Relaxed structures from a DFT study of V on Si's site at the C core of the basal 30° Shockley partial in SiC (P63mc)

They can include metastable forms and reference structures, such as a clean host or a free molecule. Learned potentials proposed many of the starting structures, and made any amorphous part.

The defect in the dipole's cell (C448Si447V, net moment 1 μB), relaxed in r2SCAN:
896
Lattice="19.1785 -20.1684 -0.681 18.2296 20.1684 0.7312 0 0 12.3107" pbc="T T T"
Si 11.865 0.268 0.044
Si 20.817 -2.199 0.133
C 15.396 -0.33 0.086
C 17.27 -17.957 0.193
Si 20.833 -17.33 0.201
C 20.897 -5.352 0.242
Si 19.105 -4.728 0.229
C 19.052 -2.833 0.158
C 24.431 -2.799 0.185
Si 15.491 -2.219 0.192
Si 26.208 -2.137 0.197
C 15.553 -15.434 0.286
C 20.886 -15.44 0.253
Si 19.113 -14.808 0.262
C 19.141 -12.912 0.292
C 24.502 -12.921 0.318
Si 15.585 -12.288 0.325
Si 20.925 -12.288 0.294
C 15.593 -10.404 0.325
C 20.932 -10.396 0.304
Si 17.369 -9.772 0.303
Si 22.714 -9.761 0.325
C 17.362 -7.879 0.285
C 22.706 -7.859 0.319
Si 15.582 -7.261 0.298
Si 20.918 -7.243 0.285
C 15.562 -5.375 0.271
Si 13.782 -4.756 0.31
Si 24.473 -4.695 0.279
C 13.742 -2.862 0.273
Si 10.245 -2.316 0.331
C 13.806 -12.904 0.364
C 10.257 -10.391 0.426
C 26.288 -10.4 0.387
Si 12.037 -9.775 0.375
C 12.033 -7.893 0.355
Si 10.253 -7.286 0.415
Si 26.285 -7.21 0.393
C 10.249 -5.414 0.418
C 26.28 -5.298 0.359
Si 28.071 -9.765 0.453
C 28.067 -7.853 0.478
Si 8.478 -4.788 0.493
Si 29.895 -4.698 0.544
C 8.483 -2.909 0.53
C 31.672 -5.35 0.597
C 29.939 -2.801 0.604
Si 8.652 0.263 0.589
C 3.216 -2.848 0.665
Si 4.992 -2.225 0.655
Si 31.753 -2.191 0.69
C 5.034 -0.347 0.833
C 31.879 -0.297 0.837
Si 3.308 0.314 0.791
Si 35.42 0.321 0.838
Si 30.142 0.344 0.911
C 3.422 2.206 0.882
C 8.852 2.123 0.993
C 30.202 2.242 1.026
Si 7.063 2.817 0.96
Si 33.74 2.845 0.962
C 7.098 4.708 1.015
Si 5.306 5.345 0.972
Si 7.113 7.865 1.045
Si 28.48 2.971 1.142
Si 10.699 5.3 1.125
Si 32.018 5.374 1.07
C 10.69 7.215 1.127
C 28.491 4.827 1.163
Si 26.71 5.42 1.24
C 26.709 7.297 1.231
Si 12.473 7.854 1.207
Si 28.488 7.904 1.172
C 12.465 9.755 1.217
Si 24.926 10.398 1.226
C 24.928 12.279 1.221
Si 12.472 12.924 1.249
C 24.998 2.252 1.316
C 12.498 4.685 1.26
C 23.183 4.752 1.322
Si 16.078 5.35 1.328
Si 21.405 5.372 1.342
C 16.053 7.246 1.284
C 21.384 7.264 1.309
Si 17.828 7.875 1.304
Si 23.154 7.895 1.284
C 17.818 9.764 1.292
C 23.149 9.775 1.265
Si 14.249 10.39 1.262
Si 19.596 10.397 1.292
C 14.253 12.291 1.282
C 19.602 12.29 1.299
Si 17.827 12.914 1.308
Si 23.158 12.906 1.268
C 17.851 14.803 1.339
C 23.172 14.788 1.298
Si 16.08 15.438 1.338
Si 21.408 15.427 1.335
Si 25.073 0.353 1.437
C 14.342 2.19 1.423
C 19.707 2.216 1.428
Si 12.526 2.788 1.355
Si 17.919 2.837 1.427
Si 23.223 2.864 1.372
C 17.866 4.726 1.359
C 16.131 17.333 1.4
Si 17.921 17.963 1.417
C 23.342 -0.297 1.526
Si 19.807 0.321 1.535
C 18.001 19.858 1.496
C 18.059 -0.322 1.574
Si 14.452 0.299 1.599
C 19.928 -17.958 1.724
Si 18.165 -17.327 1.742
C 16.394 -2.846 1.731
C 21.729 -2.822 1.695
Si 18.15 -2.21 1.685
Si 23.501 -2.181 1.689
C 12.661 -0.351 1.691
C 18.215 -15.438 1.796
Si 16.446 -14.805 1.825
Si 21.793 -14.813 1.801
C 21.819 -12.914 1.831
Si 18.252 -12.289 1.836
C 18.26 -10.401 1.841
Si 20.039 -9.767 1.84
C 14.695 -7.881 1.846
C 20.031 -7.871 1.825
Si 18.248 -7.252 1.817
C 18.225 -5.364 1.78
C 23.581 -5.333 1.82
Si 16.441 -4.739 1.791
Si 21.782 -4.717 1.776
C 27.206 -2.72 1.816
Si 12.827 -2.234 1.804
C 16.471 -12.912 1.855
Si 12.924 -12.275 1.914
Si 23.607 -12.291 1.854
C 12.928 -10.398 1.906
C 23.61 -10.394 1.871
Si 14.703 -9.772 1.867
Si 25.394 -9.757 1.916
C 25.388 -7.846 1.921
Si 12.913 -7.266 1.882
Si 23.597 -7.229 1.862
C 12.894 -5.379 1.865
Si 11.113 -4.758 1.94
Si 27.191 -4.653 1.904
C 11.065 -2.831 1.945
Si 9.364 -9.776 1.974
C 9.362 -7.9 1.96
Si 7.589 -7.279 2.019
Si 28.966 -7.223 2.035
C 7.598 -5.404 2.042
C 28.975 -5.317 2.052
Si 5.838 -4.754 2.102
Si 7.663 -2.26 2.111
Si 29.051 -2.159 2.144
Si 32.58 -4.722 2.16
C 5.878 -2.862 2.161
C 32.631 -2.825 2.228
Si 2.343 -2.208 2.216
C 7.826 -0.366 2.191
Si 34.43 -2.201 2.267
C 2.402 -0.313 2.305
Si 0.656 0.32 2.322
Si 6.028 0.293 2.295
Si 27.635 0.55 2.348
C 34.52 -0.306 2.366
Si 32.762 0.329 2.403
Si 4.346 2.822 2.437
C 29.274 -0.293 2.455
C 6.131 2.182 2.457
C 32.845 2.22 2.497
C 4.396 4.716 2.493
Si 9.785 2.731 2.623
Si 31.093 2.861 2.567
C 9.794 4.65 2.63
C 31.126 4.75 2.615
Si 8.005 5.323 2.57
C 8.011 7.231 2.592
C 27.62 2.369 2.705
Si 29.371 5.418 2.694
C 29.377 7.295 2.703
Si 9.795 7.854 2.656
C 9.788 9.759 2.681
Si 11.57 10.394 2.747
Si 25.852 2.918 2.825
C 25.828 4.791 2.798
Si 13.396 5.33 2.801
Si 24.055 5.396 2.845
C 13.376 7.232 2.762
C 24.044 7.281 2.82
Si 15.155 7.866 2.811
Si 20.494 7.883 2.846
Si 25.818 7.902 2.776
C 15.144 9.759 2.807
C 20.486 9.769 2.829
C 25.816 9.776 2.757
Si 16.925 10.393 2.829
Si 22.262 10.4 2.808
C 11.569 12.302 2.773
C 16.931 12.29 2.842
C 22.267 12.288 2.809
Si 15.152 12.915 2.831
Si 20.494 12.913 2.838
C 11.61 2.137 2.897
C 22.356 2.23 2.93
C 15.192 4.714 2.868
C 20.528 4.735 2.893
Si 18.746 5.36 2.89
C 18.721 7.254 2.85
C 15.177 14.807 2.862
C 20.515 14.799 2.869
Si 18.747 15.434 2.887
C 18.792 17.328 2.946
C 26.054 -0.247 2.99
Si 22.446 0.335 3.046
C 17.038 2.206 2.975
Si 15.24 2.824 2.95
Si 20.577 2.847 2.952
C 15.404 -0.334 3.13
C 20.699 -0.311 3.093
Si 17.15 0.31 3.088
C 19.05 -2.834 3.239
Si 20.814 -2.199 3.213
C 17.269 -17.956 3.271
Si 20.836 -17.333 3.275
C 20.888 -15.442 3.329
Si 19.114 -14.809 3.339
C 15.563 -5.376 3.345
C 20.896 -5.353 3.322
Si 19.104 -4.728 3.308
C 13.742 -2.867 3.329
C 24.448 -2.786 3.262
Si 15.492 -2.222 3.256
Si 26.236 -2.117 3.281
Si 11.793 0.255 3.293
C 15.553 -15.434 3.364
C 13.807 -12.904 3.442
C 19.141 -12.913 3.37
C 24.501 -12.921 3.395
Si 15.585 -12.288 3.402
Si 20.926 -12.289 3.371
C 15.593 -10.404 3.4
C 20.932 -10.397 3.382
Si 17.369 -9.772 3.38
Si 22.714 -9.762 3.403
C 12.034 -7.893 3.432
C 17.362 -7.879 3.361
C 22.705 -7.861 3.397
Si 15.583 -7.261 3.375
Si 20.918 -7.244 3.363
C 26.282 -5.298 3.435
Si 13.783 -4.758 3.382
Si 24.479 -4.689 3.356
C 10.257 -10.39 3.504
C 26.288 -10.4 3.465
Si 12.037 -9.775 3.451
Si 28.071 -9.766 3.53
Si 10.253 -7.288 3.483
Si 26.285 -7.21 3.47
C 10.248 -5.417 3.488
C 28.067 -7.853 3.555
Si 8.476 -4.792 3.58
Si 29.893 -4.699 3.627
C 8.475 -2.918 3.64
Si 10.229 -2.317 3.593
C 31.672 -5.35 3.675
C 3.219 -2.844 3.735
C 29.935 -2.803 3.694
Si 4.999 -2.22 3.716
Si 31.747 -2.187 3.775
C 5.081 -0.324 3.801
Si 3.326 0.312 3.838
Si 8.598 0.264 3.837
C 31.86 -0.293 3.934
Si 35.419 0.321 3.918
Si 30.102 0.352 4.006
C 3.428 2.203 3.953
Si 7.039 2.808 4.032
Si 33.739 2.846 4.04
Si 5.301 5.346 4.048
C 8.815 2.14 4.087
C 30.205 2.24 4.11
C 7.085 4.7 4.083
Si 32.019 5.375 4.147
Si 7.112 7.865 4.123
C 10.221 -0.507 4.156
Si 28.475 2.928 4.229
C 28.487 4.803 4.245
Si 10.702 5.3 4.2
C 10.692 7.214 4.203
Si 28.487 7.906 4.25
C 12.505 4.689 4.332
Si 26.713 5.414 4.319
C 26.71 7.294 4.309
Si 12.474 7.854 4.285
C 12.465 9.754 4.295
C 23.15 9.775 4.342
Si 14.249 10.39 4.34
Si 24.927 10.398 4.303
C 24.929 12.28 4.297
Si 12.472 12.924 4.326
Si 23.158 12.906 4.343
C 24.998 2.261 4.39
Si 12.54 2.797 4.426
Si 23.224 2.865 4.447
C 17.865 4.724 4.437
C 23.182 4.753 4.399
Si 16.076 5.348 4.406
Si 21.405 5.372 4.419
C 16.052 7.245 4.362
C 21.384 7.264 4.386
Si 17.828 7.875 4.382
Si 23.154 7.895 4.361
C 17.818 9.764 4.37
Si 19.596 10.397 4.369
C 14.253 12.291 4.36
C 19.602 12.29 4.376
Si 17.827 12.914 4.385
C 17.851 14.803 4.417
C 23.173 14.789 4.37
Si 16.08 15.437 4.416
Si 21.409 15.43 4.41
Si 25.112 0.37 4.498
C 14.359 2.192 4.495
C 19.704 2.215 4.507
Si 17.916 2.835 4.505
C 16.131 17.333 4.478
Si 17.92 17.963 4.495
C 23.363 -0.288 4.587
Si 19.797 0.32 4.614
C 17.996 19.858 4.579
C 12.849 -0.366 4.748
C 18.041 -0.32 4.655
Si 14.538 0.298 4.662
C 19.934 -17.961 4.801
Si 18.168 -17.33 4.819
C 16.383 -2.842 4.809
C 21.734 -2.819 4.77
Si 18.143 -2.209 4.764
Si 23.505 -2.173 4.762
C 18.216 -15.44 4.873
Si 16.447 -14.805 4.903
Si 21.79 -14.811 4.879
C 16.471 -12.912 4.933
C 21.818 -12.913 4.909
Si 18.252 -12.29 4.914
Si 23.606 -12.292 4.932
C 18.26 -10.401 4.918
C 23.61 -10.395 4.949
Si 14.708 -9.777 4.944
Si 20.038 -9.768 4.917
C 14.706 -7.894 4.924
C 20.029 -7.871 4.903
Si 18.246 -7.252 4.894
Si 23.598 -7.229 4.938
C 12.928 -5.419 4.942
C 18.222 -5.364 4.858
C 23.582 -5.333 4.894
Si 16.436 -4.738 4.87
Si 21.784 -4.716 4.852
C 27.197 -2.731 4.898
Si 12.874 -2.261 4.878
Si 12.925 -12.275 4.991
C 12.929 -10.397 4.983
Si 25.394 -9.757 4.994
C 9.365 -7.892 5.038
C 25.388 -7.845 4.999
Si 12.931 -7.287 4.959
Si 11.155 -4.839 5.014
Si 27.188 -4.657 4.983
C 11.168 -3.009 5.015
Si 9.366 -9.772 5.052
Si 7.588 -7.28 5.098
Si 28.965 -7.224 5.113
C 7.59 -5.408 5.121
C 28.973 -5.321 5.13
Si 5.828 -4.759 5.178
Si 32.582 -4.723 5.237
C 5.844 -2.874 5.235
Si 7.602 -2.253 5.192
Si 29.022 -2.147 5.223
C 32.635 -2.828 5.304
Si 2.353 -2.21 5.292
Si 34.432 -2.201 5.343
C 7.616 -0.358 5.286
C 2.434 -0.315 5.371
C 34.524 -0.306 5.442
Si 0.672 0.317 5.395
Si 5.931 0.305 5.363
C 29.161 -0.262 5.516
Si 32.772 0.331 5.472
C 6.104 2.19 5.531
Si 4.335 2.832 5.515
C 32.848 2.221 5.575
Si 31.097 2.863 5.641
C 4.389 4.721 5.57
Si 8.004 5.313 5.642
Si 9.802 2.742 5.689
C 9.799 4.655 5.705
C 31.127 4.752 5.692
C 8.009 7.225 5.667
Si 9.794 7.851 5.733
C 27.591 2.372 5.779
Si 29.372 5.42 5.764
C 13.375 7.229 5.841
C 29.378 7.296 5.777
C 9.787 9.757 5.759
C 25.817 9.778 5.834
Si 11.57 10.393 5.824
C 10.247 -0.516 5.893
Si 25.837 2.928 5.9
C 15.19 4.713 5.949
C 25.822 4.797 5.877
Si 13.395 5.327 5.882
Si 24.051 5.4 5.922
C 18.721 7.254 5.928
C 24.042 7.283 5.898
Si 15.154 7.865 5.889
Si 20.494 7.883 5.923
Si 25.818 7.903 5.853
C 15.143 9.758 5.885
C 20.486 9.769 5.906
Si 16.925 10.393 5.906
Si 22.262 10.4 5.885
C 11.569 12.301 5.851
C 16.931 12.289 5.919
C 22.268 12.289 5.885
Si 15.152 12.914 5.908
Si 20.495 12.913 5.914
C 15.178 14.806 5.939
C 20.517 14.801 5.945
C 25.947 -0.284 6.046
C 11.64 2.155 5.956
C 22.36 2.23 6.007
Si 15.237 2.823 6.031
Si 20.579 2.847 6.03
C 20.529 4.735 5.97
Si 18.746 5.36 5.967
Si 18.749 15.435 5.964
C 18.796 17.33 6.022
Si 22.457 0.335 6.114
Si 27.589 0.554 6.142
C 17.036 2.206 6.057
C 15.396 -0.33 6.241
C 20.707 -0.311 6.166
Si 11.87 0.265 6.199
Si 17.146 0.311 6.186
C 17.27 -17.957 6.349
C 19.051 -2.833 6.313
C 24.431 -2.799 6.341
Si 15.492 -2.219 6.347
Si 20.817 -2.199 6.288
Si 20.837 -17.334 6.354
C 15.553 -15.435 6.442
C 20.889 -15.443 6.408
Si 19.115 -14.809 6.417
C 19.142 -12.914 6.447
Si 20.926 -12.29 6.449
C 17.362 -7.879 6.44
Si 20.918 -7.243 6.44
C 15.563 -5.376 6.426
C 20.896 -5.353 6.398
Si 19.105 -4.728 6.384
Si 24.473 -4.695 6.434
C 13.742 -2.863 6.428
Si 26.208 -2.136 6.352
C 13.806 -12.904 6.52
C 24.502 -12.926 6.473
Si 15.585 -12.288 6.481
C 15.593 -10.404 6.481
C 20.933 -10.398 6.46
C 26.288 -10.401 6.542
Si 12.037 -9.775 6.53
Si 17.369 -9.772 6.458
Si 22.714 -9.761 6.481
C 12.034 -7.893 6.51
C 22.706 -7.86 6.474
Si 15.583 -7.261 6.454
Si 26.285 -7.21 6.549
C 26.28 -5.298 6.515
Si 13.782 -4.756 6.465
Si 10.25 -2.319 6.487
C 10.258 -10.392 6.581
Si 28.071 -9.766 6.608
C 28.066 -7.854 6.633
Si 10.254 -7.287 6.57
C 10.25 -5.415 6.573
Si 8.48 -4.788 6.646
Si 29.895 -4.698 6.699
C 8.488 -2.91 6.683
Si 8.67 0.248 6.736
C 31.672 -5.35 6.752
C 3.219 -2.848 6.818
C 29.939 -2.801 6.759
Si 4.998 -2.226 6.796
Si 31.753 -2.191 6.846
C 5.074 -0.331 6.881
Si 3.326 0.309 6.931
C 31.879 -0.297 6.993
Si 35.419 0.321 6.994
C 3.427 2.2 7.034
Si 30.141 0.345 7.067
C 8.85 2.115 7.145
Si 7.053 2.788 7.1
Si 33.74 2.845 7.118
Si 5.304 5.338 7.125
C 30.202 2.243 7.181
C 7.092 4.686 7.157
Si 32.018 5.374 7.225
Si 7.112 7.863 7.199
Si 28.48 2.971 7.298
C 28.491 4.827 7.319
Si 10.7 5.299 7.28
C 10.691 7.214 7.281
Si 28.488 7.903 7.327
C 12.499 4.685 7.415
Si 26.71 5.42 7.396
C 16.053 7.246 7.44
C 26.709 7.297 7.386
Si 12.473 7.854 7.363
Si 23.154 7.895 7.439
C 12.465 9.754 7.372
C 17.818 9.764 7.447
C 23.149 9.774 7.42
Si 14.249 10.39 7.417
Si 19.596 10.397 7.446
Si 24.927 10.397 7.381
C 14.253 12.291 7.437
C 24.929 12.277 7.375
Si 12.472 12.923 7.404
Si 23.158 12.904 7.421
C 23.172 14.785 7.449
C 24.998 2.252 7.471
Si 12.526 2.787 7.509
Si 23.223 2.864 7.527
C 17.866 4.726 7.514
C 23.182 4.752 7.477
Si 16.078 5.349 7.484
Si 21.405 5.372 7.498
C 21.384 7.263 7.464
Si 17.828 7.875 7.46
C 19.602 12.29 7.452
Si 17.827 12.914 7.462
C 17.851 14.803 7.493
Si 16.08 15.437 7.493
Si 21.409 15.427 7.489
Si 25.073 0.353 7.592
C 14.342 2.19 7.578
C 19.707 2.216 7.583
Si 17.919 2.837 7.582
C 16.13 17.333 7.555
Si 17.92 17.963 7.571
C 18.059 -0.321 7.73
C 23.342 -0.297 7.682
Si 19.807 0.32 7.69
C 18 19.858 7.652
Si 18.15 -2.21 7.841
Si 23.5 -2.181 7.845
C 12.665 -0.352 7.846
Si 14.454 0.298 7.754
C 19.934 -17.96 7.88
Si 18.169 -17.329 7.897
C 18.225 -5.364 7.935
Si 16.441 -4.739 7.947
Si 21.782 -4.717 7.931
C 16.394 -2.846 7.886
C 21.729 -2.822 7.85
C 18.217 -15.44 7.951
Si 16.447 -14.806 7.98
Si 21.795 -14.816 7.956
C 16.472 -12.913 8.011
C 21.82 -12.916 7.986
Si 18.253 -12.29 7.991
Si 23.607 -12.292 8.009
C 18.26 -10.402 7.996
C 23.61 -10.395 8.026
Si 14.703 -9.772 8.022
Si 20.039 -9.767 7.995
C 14.695 -7.881 8.002
C 20.03 -7.871 7.981
Si 12.914 -7.267 8.037
Si 18.248 -7.252 7.972
Si 23.597 -7.229 8.017
C 12.895 -5.38 8.02
C 23.581 -5.333 7.975
C 27.206 -2.72 7.972
Si 12.829 -2.235 7.96
Si 12.924 -12.276 8.069
C 12.928 -10.398 8.061
Si 9.365 -9.777 8.129
Si 25.394 -9.758 8.071
C 9.363 -7.901 8.115
C 25.387 -7.846 8.077
Si 11.114 -4.759 8.095
Si 27.191 -4.653 8.06
C 11.068 -2.833 8.1
Si 7.59 -7.281 8.174
Si 28.965 -7.223 8.19
C 7.6 -5.407 8.195
C 28.975 -5.317 8.207
Si 5.84 -4.762 8.251
Si 32.581 -4.722 8.315
C 5.88 -2.875 8.301
Si 7.665 -2.265 8.262
Si 29.051 -2.159 8.3
C 7.829 -0.372 8.332
C 32.631 -2.825 8.383
Si 2.344 -2.214 8.368
Si 34.431 -2.201 8.422
C 2.414 -0.317 8.446
Si 6.027 0.278 8.403
C 34.52 -0.306 8.522
Si 0.664 0.318 8.472
Si 27.635 0.55 8.503
C 29.274 -0.293 8.611
Si 32.762 0.329 8.558
C 6.129 2.168 8.608
Si 4.349 2.816 8.591
C 4.397 4.711 8.648
C 32.846 2.219 8.652
Si 31.093 2.861 8.722
Si 8.003 5.313 8.718
C 8.009 7.225 8.743
Si 9.785 2.732 8.775
C 9.794 4.649 8.783
C 31.126 4.75 8.77
Si 29.371 5.418 8.85
Si 9.793 7.852 8.81
C 9.787 9.757 8.836
C 27.62 2.369 8.861
C 13.376 7.231 8.917
C 29.377 7.295 8.858
Si 25.818 7.902 8.932
C 25.816 9.776 8.913
Si 11.57 10.393 8.902
C 11.569 12.301 8.928
Si 25.852 2.918 8.98
C 15.192 4.713 9.023
C 20.528 4.736 9.049
C 25.828 4.791 8.953
Si 13.396 5.33 8.956
Si 18.746 5.36 9.045
Si 24.055 5.396 9
C 18.721 7.254 9.006
C 24.043 7.281 8.975
Si 15.155 7.866 8.967
Si 20.494 7.883 9.001
C 15.144 9.759 8.962
C 20.486 9.769 8.984
Si 16.925 10.393 8.984
Si 22.262 10.4 8.963
C 16.931 12.29 8.997
C 22.267 12.287 8.964
Si 15.152 12.915 8.986
Si 20.494 12.911 8.992
C 15.177 14.807 9.017
C 20.514 14.796 9.021
Si 18.747 15.433 9.041
C 26.054 -0.247 9.146
C 11.61 2.137 9.051
C 17.038 2.206 9.131
C 22.356 2.23 9.086
Si 15.24 2.824 9.105
Si 20.577 2.847 9.108
C 18.792 17.327 9.099
C 20.699 -0.311 9.248
Si 17.15 0.31 9.244
Si 22.446 0.335 9.202
C 15.404 -0.334 9.286
C 17.271 -17.957 9.426
Si 20.842 -17.337 9.432
C 19.05 -2.833 9.394
C 24.448 -2.786 9.417
Si 15.492 -2.222 9.412
Si 20.814 -2.199 9.369
Si 26.236 -2.117 9.436
Si 11.797 0.255 9.446
C 15.554 -15.434 9.519
C 20.891 -15.445 9.485
Si 19.116 -14.811 9.494
C 19.142 -12.915 9.525
Si 20.926 -12.289 9.526
C 20.932 -10.397 9.536
Si 17.37 -9.772 9.535
C 17.362 -7.879 9.516
Si 15.583 -7.261 9.531
Si 20.918 -7.244 9.518
C 15.563 -5.376 9.501
C 20.896 -5.353 9.477
Si 13.783 -4.758 9.538
Si 19.104 -4.728 9.463
Si 24.479 -4.689 9.511
C 13.742 -2.867 9.486
C 13.807 -12.904 9.597
C 24.5 -12.921 9.55
Si 15.586 -12.288 9.557
C 15.593 -10.404 9.555
C 26.288 -10.401 9.619
Si 12.037 -9.775 9.607
Si 22.714 -9.762 9.558
C 12.034 -7.893 9.588
C 22.705 -7.861 9.552
Si 10.253 -7.288 9.639
Si 26.285 -7.21 9.625
C 10.249 -5.417 9.644
C 26.282 -5.298 9.591
C 10.257 -10.39 9.66
Si 28.071 -9.766 9.685
C 28.067 -7.854 9.71
Si 8.476 -4.796 9.734
Si 10.229 -2.317 9.746
C 31.672 -5.35 9.83
Si 29.893 -4.699 9.782
C 8.474 -2.922 9.792
C 29.935 -2.803 9.849
Si 4.989 -2.252 9.845
C 5.059 -0.392 9.843
C 3.21 -2.86 9.888
Si 31.748 -2.187 9.93
Si 3.334 0.302 9.987
Si 8.603 0.269 9.967
C 31.86 -0.293 10.089
Si 35.422 0.32 10.072
C 3.439 2.195 10.112
Si 30.102 0.352 10.161
C 8.817 2.142 10.241
Si 7.041 2.805 10.19
Si 33.741 2.846 10.195
C 7.086 4.701 10.234
Si 5.301 5.345 10.204
C 10.224 -0.506 10.301
C 30.205 2.24 10.265
Si 32.019 5.374 10.302
Si 7.112 7.864 10.276
Si 28.475 2.928 10.385
C 28.487 4.803 10.4
Si 10.701 5.3 10.354
C 10.691 7.214 10.358
Si 12.474 7.854 10.44
Si 28.488 7.906 10.405
C 24.998 2.261 10.545
C 12.504 4.689 10.486
Si 26.713 5.414 10.474
C 16.052 7.245 10.518
C 21.384 7.264 10.542
C 26.71 7.294 10.464
Si 17.828 7.875 10.538
Si 23.154 7.895 10.516
C 12.465 9.754 10.45
C 17.817 9.764 10.525
C 23.15 9.775 10.497
Si 14.249 10.39 10.495
Si 19.596 10.397 10.525
Si 24.927 10.398 10.458
C 14.253 12.291 10.515
C 19.603 12.29 10.531
C 24.929 12.279 10.452
Si 12.472 12.923 10.482
Si 17.827 12.913 10.541
Si 23.158 12.905 10.498
C 23.172 14.788 10.524
C 14.358 2.192 10.65
Si 12.539 2.797 10.581
Si 23.224 2.866 10.602
C 17.865 4.724 10.592
C 23.182 4.753 10.554
Si 16.076 5.348 10.562
Si 21.405 5.372 10.575
C 17.851 14.803 10.572
Si 16.08 15.437 10.571
Si 21.404 15.421 10.564
C 16.132 17.332 10.633
Si 17.921 17.962 10.65
C 23.363 -0.288 10.742
Si 25.112 0.37 10.653
C 19.704 2.215 10.662
Si 17.916 2.835 10.661
C 18.002 19.857 10.731
C 18.041 -0.32 10.81
Si 14.537 0.298 10.818
Si 19.797 0.32 10.77
C 21.734 -2.819 10.925
Si 18.143 -2.209 10.919
Si 23.506 -2.173 10.917
C 12.847 -0.366 10.906
C 19.936 -17.962 10.957
Si 18.169 -17.331 10.974
C 18.217 -15.44 11.029
Si 21.788 -14.807 11.035
Si 18.246 -7.252 11.05
C 18.222 -5.364 11.013
C 23.582 -5.333 11.049
Si 16.436 -4.737 11.025
Si 21.784 -4.716 11.007
C 16.383 -2.842 10.965
Si 12.873 -2.261 11.034
Si 16.447 -14.806 11.058
C 16.471 -12.912 11.088
C 21.816 -12.91 11.064
Si 12.925 -12.275 11.146
Si 18.252 -12.29 11.069
Si 23.606 -12.291 11.087
C 12.929 -10.397 11.139
C 18.26 -10.401 11.073
C 23.61 -10.394 11.104
Si 14.708 -9.777 11.1
Si 20.038 -9.767 11.073
Si 25.394 -9.757 11.149
C 14.706 -7.893 11.079
C 20.029 -7.871 11.058
Si 12.93 -7.286 11.115
Si 23.598 -7.229 11.093
C 12.927 -5.418 11.098
Si 27.188 -4.657 11.138
C 27.197 -2.73 11.053
Si 9.366 -9.772 11.207
C 9.364 -7.891 11.194
C 25.388 -7.845 11.154
Si 11.153 -4.837 11.17
C 11.166 -3.007 11.171
Si 7.587 -7.28 11.254
Si 28.965 -7.224 11.268
C 7.588 -5.406 11.276
C 28.973 -5.321 11.286
Si 5.824 -4.761 11.335
Si 7.599 -2.267 11.343
Si 32.582 -4.723 11.392
C 5.834 -2.87 11.39
Si 2.354 -2.215 11.447
Si 29.022 -2.147 11.379
C 7.644 -0.386 11.411
C 32.636 -2.828 11.459
Si 34.433 -2.201 11.498
C 2.44 -0.318 11.526
Si 0.675 0.315 11.549
V 5.881 0.299 11.505
C 34.526 -0.307 11.596
Si 32.773 0.331 11.627
C 29.161 -0.262 11.671
C 32.849 2.221 11.729
C 6.123 2.268 11.725
Si 4.338 2.84 11.678
C 4.385 4.731 11.728
Si 9.803 2.745 11.844
Si 31.097 2.863 11.796
C 31.127 4.751 11.847
Si 8.004 5.317 11.799
C 8.009 7.228 11.821
C 27.591 2.373 11.934
C 9.798 4.656 11.86
Si 29.372 5.42 11.919
C 29.378 7.296 11.933
Si 9.794 7.852 11.888
C 9.788 9.758 11.914
C 10.236 -0.51 12.043
C 25.822 4.797 12.033
Si 13.394 5.327 12.037
C 13.374 7.23 11.996
Si 15.154 7.865 12.045
Si 25.818 7.903 12.008
C 15.143 9.758 12.04
C 25.816 9.778 11.99
Si 11.57 10.394 11.98
Si 22.262 10.401 12.041
C 11.569 12.301 12.006
C 22.268 12.289 12.042
C 11.639 2.157 12.111
Si 25.837 2.928 12.055
C 15.19 4.713 12.104
C 20.529 4.735 12.126
Si 18.747 5.36 12.123
Si 24.051 5.4 12.077
C 18.722 7.254 12.083
C 24.042 7.284 12.053
Si 20.494 7.883 12.079
C 20.486 9.769 12.062
Si 16.925 10.393 12.062
C 16.931 12.289 12.075
Si 15.152 12.914 12.064
Si 20.495 12.911 12.071
C 15.178 14.806 12.095
C 20.516 14.797 12.102
Si 18.748 15.434 12.12
C 25.947 -0.284 12.202
C 17.036 2.206 12.213
C 22.36 2.23 12.162
Si 15.236 2.823 12.186
Si 20.579 2.847 12.185
C 18.796 17.329 12.178
C 20.707 -0.311 12.321
Si 17.146 0.311 12.342
Si 22.457 0.335 12.269
Si 27.59 0.554 12.297
